Relaxed surfaces of TiNiPd2 (Cmcm)

Miller indices refer to the conventional cell with roughly a = 5.4 Å, b = 9.3 Å, c = 8.8 Å. A slab's termination, or an adsorbate's site, needn't be the most stable one. Unless it was free, the lattice is the bulk crystal's, which may come from another functional.

A (001) slab (8 Ni, 16 Pd and 8 Ti atoms), relaxed in r2SCAN with the first 16 atoms held:
32
Lattice="5.3627 0 0 -2.6475 4.6636 0 0 0 30.0223" pbc="T T F"
Ti 0 0 11.728
Pd 2.681 0 11.728
Pd -1.324 2.332 11.728
Ni 1.358 2.332 11.728
Pd 1.316 0.822 13.917
Ni 3.997 0.795 13.917
Ti 0.054 3.091 13.917
Pd 2.65 3.114 13.917
Ti 0 0 16.106
Pd 2.681 0 16.106
Pd -1.324 2.332 16.106
Ni 1.358 2.332 16.106
Pd 0.065 1.55 18.295
Ti 2.661 1.573 18.295
Pd 1.399 3.842 18.295
Ni -1.282 3.868 18.295
Pd -1.267 2.287 7.308
Pd 0.101 4.636 7.308
Ni 1.484 2.258 7.434
Ti -2.513 4.585 7.553
Ti 2.723 1.537 9.367
Ni -1.245 3.847 9.531
Pd 0.096 1.532 9.57
Pd 1.43 3.824 9.57
Pd 2.646 0.024 20.453
Ni 1.331 2.347 20.519
Pd 4.001 2.351 20.453
Ti 5.333 0.018 20.584
Ti 0.048 3.094 22.534
Ni 4.05 0.764 22.555
Pd 1.3 0.797 22.697
Pd 2.664 3.139 22.697

A (110) slab (12 Ni, 24 Pd and 12 Ti atoms), relaxed in r2SCAN with the first 16 atoms held:
48
Lattice="5.3627 0 0 0 8.7556 0 0 0 27.9626" pbc="T T F"
Pd 2.712 2.189 12.014
Ti 5.309 2.189 12.036
Pd 1.324 0 12.796
Ni 4.005 0 12.796
Pd 1.324 4.378 12.796
Ni 4.005 4.378 12.796
Ti 2.701 6.567 13.555
Pd 5.298 6.567 13.577
Ni 1.366 2.189 14.332
Pd 4.047 2.189 14.306
Ti 0 0 15.127
Pd 2.681 0 15.127
Ti 0 4.378 15.127
Pd 2.681 4.378 15.127
Pd 1.316 6.567 15.949
Ni 3.997 6.567 15.923
Pd 0.048 2.189 7.404
Ti 2.659 2.189 7.598
Pd 3.967 4.389 8.097
Pd 3.967 8.745 8.097
Ni 1.332 0.003 8.25
Ni 1.332 4.375 8.25
Pd 2.563 6.567 8.763
Ti 0.044 6.567 8.958
Ni 3.976 2.189 9.647
Pd 1.315 2.189 9.702
Ti 2.635 4.402 10.365
Ti 2.635 8.731 10.365
Pd 5.295 0.001 10.483
Pd 5.295 4.377 10.483
Ni 1.256 6.567 11.222
Pd 3.938 6.567 11.265
Pd 0.105 2.189 16.677
Ti 2.7 2.189 16.861
Pd 4.09 4.387 17.44
Pd 4.09 8.747 17.44
Ni 1.391 0.012 17.47
Ni 1.391 4.366 17.47
Pd 2.689 6.567 18.186
Ti 0.071 6.567 18.407
Ni 4.055 2.189 18.975
Pd 1.393 2.189 19.075
Ti 2.671 4.411 19.616
Ti 2.671 8.722 19.616
Pd 0.035 4.39 19.849
Pd 0.035 8.744 19.849
Ni 1.317 6.567 20.448
Pd 3.982 6.567 20.633

A (010) slab (12 Ni, 24 Pd and 12 Ti atoms), relaxed in r2SCAN with the first 16 atoms held:
48
Lattice="5.3965 0 0 0 8.7556 0 0 0 27.8184" pbc="T T F"
Pd 1.326 6.567 11.984
Pd 4.07 6.567 11.984
Ni 0 0 12.708
Ti 2.698 0 12.708
Ni 0 4.378 12.708
Ti 2.698 4.378 12.708
Pd 1.326 2.189 13.432
Pd 4.07 2.189 13.432
Ti 0 6.567 14.217
Ni 2.698 6.567 14.289
Pd 1.349 0 15.025
Pd 4.047 0 15.025
Pd 1.349 4.378 15.025
Pd 4.047 4.378 15.025
Ni 0 2.189 15.762
Ti 2.698 2.189 15.834
Pd 1.363 6.567 7.296
Pd 4.034 6.567 7.296
Ni 2.698 4.47 8.14
Ni 2.698 8.664 8.14
Ti 0 4.477 8.215
Ti 0 8.656 8.215
Pd 1.374 2.189 8.733
Pd 4.022 2.189 8.733
Ti 2.698 6.567 9.465
Ni 0 6.567 9.66
Pd 1.352 0.013 10.414
Pd 4.045 0.013 10.414
Pd 1.352 4.365 10.414
Pd 4.045 4.365 10.414
Ti 0 2.189 11.069
Ni 2.698 2.189 11.128
Pd 1.376 6.567 16.617
Pd 4.02 6.567 16.617
Ni 2.698 4.387 17.347
Ni 2.698 8.746 17.347
Ti 0 4.419 17.428
Ti 0 8.715 17.428
Pd 1.356 2.189 18.04
Pd 4.041 2.189 18.04
Ti 2.698 6.567 18.855
Ni 0 6.567 18.95
Pd 1.349 4.434 19.662
Pd 4.048 4.434 19.662
Pd 1.349 8.699 19.662
Pd 4.048 8.699 19.662
Ti 0 2.189 20.248
Ni 2.698 2.189 20.198

A (111) slab (12 Ni, 24 Pd and 12 Ti atoms), relaxed in r2SCAN with the first 16 atoms held:
48
Lattice="5.3627 0 0 2.6475 9.9202 0 0 0 25.6766" pbc="T T F"
Ti 2.701 6.535 11.466
Pd 5.298 6.524 11.486
Pd 2.681 3.864 11.825
Ti 5.363 3.864 11.825
Ni 4.005 8.824 11.825
Pd 6.686 8.824 11.825
Ti 2.661 1.193 12.184
Pd 5.428 1.203 12.164
Ni 3.997 5.422 13.556
Pd 6.679 5.41 13.579
Ni 1.358 2.768 13.883
Pd 4.039 2.768 13.883
Pd 2.681 7.728 13.883
Ti 5.363 7.728 13.883
Pd 1.399 0.126 14.187
Ni 4.081 0.113 14.21
Pd 2.607 8.689 7.341
Ti 5.431 8.766 7.529
Pd 1.316 1.099 7.648
Pd 5.333 6.081 7.673
Ni 4.045 1.023 7.759
Ti 2.659 6.051 7.876
Pd 2.716 3.425 8.014
Ti 5.355 3.321 8.13
Pd 3.982 7.606 9.444
Ni 6.652 7.605 9.399
Ti 5.36 0.059 9.659
Ni 3.995 4.966 9.713
Pd 6.669 4.952 9.743
Pd 2.666 0.016 9.786
Ni 1.348 2.324 10.07
Pd 4.04 2.338 10.069
Pd 2.669 4.326 15.586
Ti 5.428 4.303 15.748
Pd 5.412 1.684 15.938
Pd 4.078 6.602 15.889
Ti 2.726 1.638 16.003
Ni 6.739 6.62 15.969
Pd 5.437 8.907 16.269
Ti 2.7 8.945 16.453
Ni 1.32 3.264 17.589
Ni 4.093 0.56 17.843
Pd 4.031 3.184 17.752
Ti 2.661 5.565 17.826
Pd 1.403 0.593 18.013
Pd 5.404 5.508 18.035
Ni 4.035 7.789 18.155
Pd 6.766 7.834 18.336
